Relaxed crystal structures

KBa5Fe7O16 (I-4), relaxed in r2SCAN+U:
{"group": "I-4", "cell": {"a": 13.102, "c": 13.147}, "sites": [["K", "4e", 0, 0, 0.7658], ["Ba", "4f", 0, 0.5, 0.9814], ["Ba", "8g", 0.1395, 0.7583, 0.8748], ["Ba", "8g", 0.2416, 0.8952, 0.6178], ["Fe", "8g", 0.0111, 0.7643, 0.6437], ["Fe", "8g", 0.9818, 0.2687, 0.1126], ["Fe", "2b", 0, 0, 0.5], ["Fe", "2c", 0, 0.5, 0.25], ["Fe", "8g", 0.8735, 0.7488, 0.8765], ["O", "8g", 0.145, 0.714, 0.6687], ["O", "8g", 0.0382, 0.8897, 0.5807], ["O", "8g", 0.9632, 0.7911, 0.7756], ["O", "8g", 0.8503, 0.2173, 0.0801], ["O", "8g", 0.9489, 0.402, 0.1594], ["O", "8g", 0.0393, 0.2939, 0.9818], ["O", "8g", 0.9297, 0.6806, 0.5663], ["O", "8g", 0.0643, 0.1946, 0.1958]]}

Fe2O3 (I212121), relaxed in HSE06:
{"group": "I2_12_12_1", "cell": {"a": 17.822, "b": 5.889, "c": 8.301}, "sites": [["Fe", "4a", 0.1696, 0, 0.25], ["Fe", "4a", 0.5003, 0, 0.25], ["Fe", "4b", 0.25, 0.2788, 0], ["Fe", "8d", 0.0865, 0.2664, 0.0146], ["Fe", "4c", 0, 0.25, 0.371], ["Fe", "8d", 0.3319, 0.2428, 0.368], ["O", "8d", 0.083, 0.2318, 0.2408], ["O", "8d", 0.0012, 0.5125, 0.5082], ["O", "8d", 0.2495, 0.2278, 0.2365], ["O", "8d", 0.4231, 0.2457, 0.2431], ["O", "8d", 0.3341, 0.5137, 0.48], ["O", "8d", 0.3352, 0.9836, 0.5072]]}

Fe20TiO32 (R32), relaxed in r2SCAN+U:
{"group": "R32", "cell": {"a": 11.783, "c": 14.653}, "sites": [["Ti", "3a", 0, 0, 0], ["Fe", "9e", 0.2345, 0, 0.5], ["Fe", "9d", 0.5124, 0, 0], ["Fe", "18f", 0.9021, 0.0797, 0.8324], ["Fe", "6c", 0, 0, 0.3678], ["Fe", "18f", 0.84, 0.1766, 0.0391], ["O", "6c", 0, 0, 0.7652], ["O", "18f", 0.241, 0.9849, 0.2446], ["O", "18f", 0.9009, 0.828, 0.5914], ["O", "18f", 0.6773, 0.8243, 0.086], ["O", "18f", -0.0012, 0.7598, 0.2547], ["O", "18f", 0.0754, 0.9213, 0.9188]]}

LiFe21O32 (C2), relaxed in r2SCAN+U:
{"group": "C2", "cell": {"a": 11.908, "b": 11.742, "c": 8.369, "beta": 89.75}, "sites": [["Li", "2b", 0, 0.7471, 0.5], ["Fe", "2a", 0, 0.0005, 0], ["Fe", "2a", 0, 0.4867, 0], ["Fe", "2b", 0, 0.2654, 0.5], ["Fe", "4c", 0.621, 0.1156, 0.2611], ["Fe", "4c", 0.7522, 0.7572, 0.4891], ["Fe", "4c", 0.8741, 0.1369, 0.7544], ["Fe", "4c", 0.7461, 0.992, 0.0103], ["Fe", "4c", 0.8782, 0.8729, 0.7432], ["Fe", "4c", 0.3704, 0.0026, 0.3681], ["Fe", "4c", 0.1275, 0.2479, 0.8652], ["Fe", "4c", 0.8753, 0.0056, 0.3762], ["Fe", "4c", 0.1201, 0.7442, 0.8758], ["O", "4c", 0.5041, 0.0131, 0.7633], ["O", "4c", 0.6274, 0.8671, 0.517], ["O", "4c", 0.6318, 0.129, 0.4926], ["O", "4c", 0.9978, 0.2362, 0.2626], ["O", "4c", 0.0105, 0.7508, 0.2472], ["O", "4c", 0.246, 0.0127, 0.7601], ["O", "4c", 0.129, 0.8753, 0.4934], ["O", "4c", 0.3735, 0.8807, 0.0152], ["O", "4c", 0.2549, 0.2392, 0.256], ["O", "4c", 0.8766, 0.8805, 0.9956], ["O", "4c", 0.9936, -0.001, 0.7584], ["O", "4c", 0.8766, 0.1182, 0.9939], ["O", "4c", 0.7629, 0.0004, 0.763], ["O", "4c", 0.2384, 0.7506, 0.2598], ["O", "4c", 0.3733, 0.1144, 0.9881], ["O", "4c", 0.1255, 0.1351, 0.4869]]}

Fe2O3 (Pc), relaxed in r2SCAN+U:
{"group": "Pc", "cell": {"a": 8.381, "b": 8.371, "c": 13.208, "beta": 108.34}, "sites": [["Fe", "2a", 0.25, 0.2412, 0], ["Fe", "2a", 0.5056, 0.5124, 0.0105], ["Fe", "2a", 0.7578, 0.768, 0.0099], ["Fe", "2a", 0.0801, 0.2357, 0.1614], ["Fe", "2a", 0.3396, -0.0158, 0.1611], ["Fe", "2a", 0.8313, 0.5068, 0.172], ["Fe", "2a", 0.6831, -0.0156, 0.3343], ["Fe", "2a", 0.9282, 0.235, 0.3432], ["Fe", "2a", 0.173, 0.4948, 0.3349], ["Fe", "2a", 0.4324, 0.7414, 0.3298], ["Fe", "2a", 0.1648, 0.6214, 0.0857], ["Fe", "2a", 0.665, 0.1297, 0.0854], ["Fe", "2a", 0.5077, 0.3623, 0.2535], ["Fe", "2a", 0.0114, 0.8739, 0.2511], ["Fe", "2a", 0.8402, 0.6169, 0.4225], ["Fe", "2a", 0.3463, 0.1203, 0.4149], ["O", "2a", 0.3267, 0.7528, 0.1744], ["O", "2a", 0.0841, 0.4872, 0.1766], ["O", "2a", 0.9888, 0.7345, 0.9946], ["O", "2a", 0.2612, 0.4971, 0.9973], ["O", "2a", 0.8495, 0.257, 0.1729], ["O", "2a", 0.5802, 1.0175, 0.1781], ["O", "2a", 0.4914, 0.2655, 0.9947], ["O", "2a", 0.7339, 0.9953, 0.9957], ["O", "2a", 0.3253, 0.2423, 0.1632], ["O", "2a", 0.5951, 0.482, 0.1654], ["O", "2a", 0.6874, 0.239, 0.3431], ["O", "2a", 0.4169, 0.5013, 0.3375], ["O", "2a", 0.8525, 0.7377, 0.1637], ["O", "2a", 0.1091, 0.0097, 0.1769], ["O", "2a", 0.1832, 0.7368, 0.3413], ["O", "2a", 0.911, 0.0051, 0.3272], ["O", "2a", 0.0216, 0.7313, 0.5081], ["O", "2a", 0.7466, 0.4908, 0.5101], ["O", "2a", 0.6704, 0.7512, 0.3451], ["O", "2a", 0.9278, 0.4904, 0.3309], ["O", "2a", 0.5114, 0.2602, 0.4911], ["O", "2a", 0.2761, 0.9895, 0.5057], ["O", "2a", 0.1642, 0.2545, 0.3321], ["O", "2a", 0.43, 0.9838, 0.3274]]}
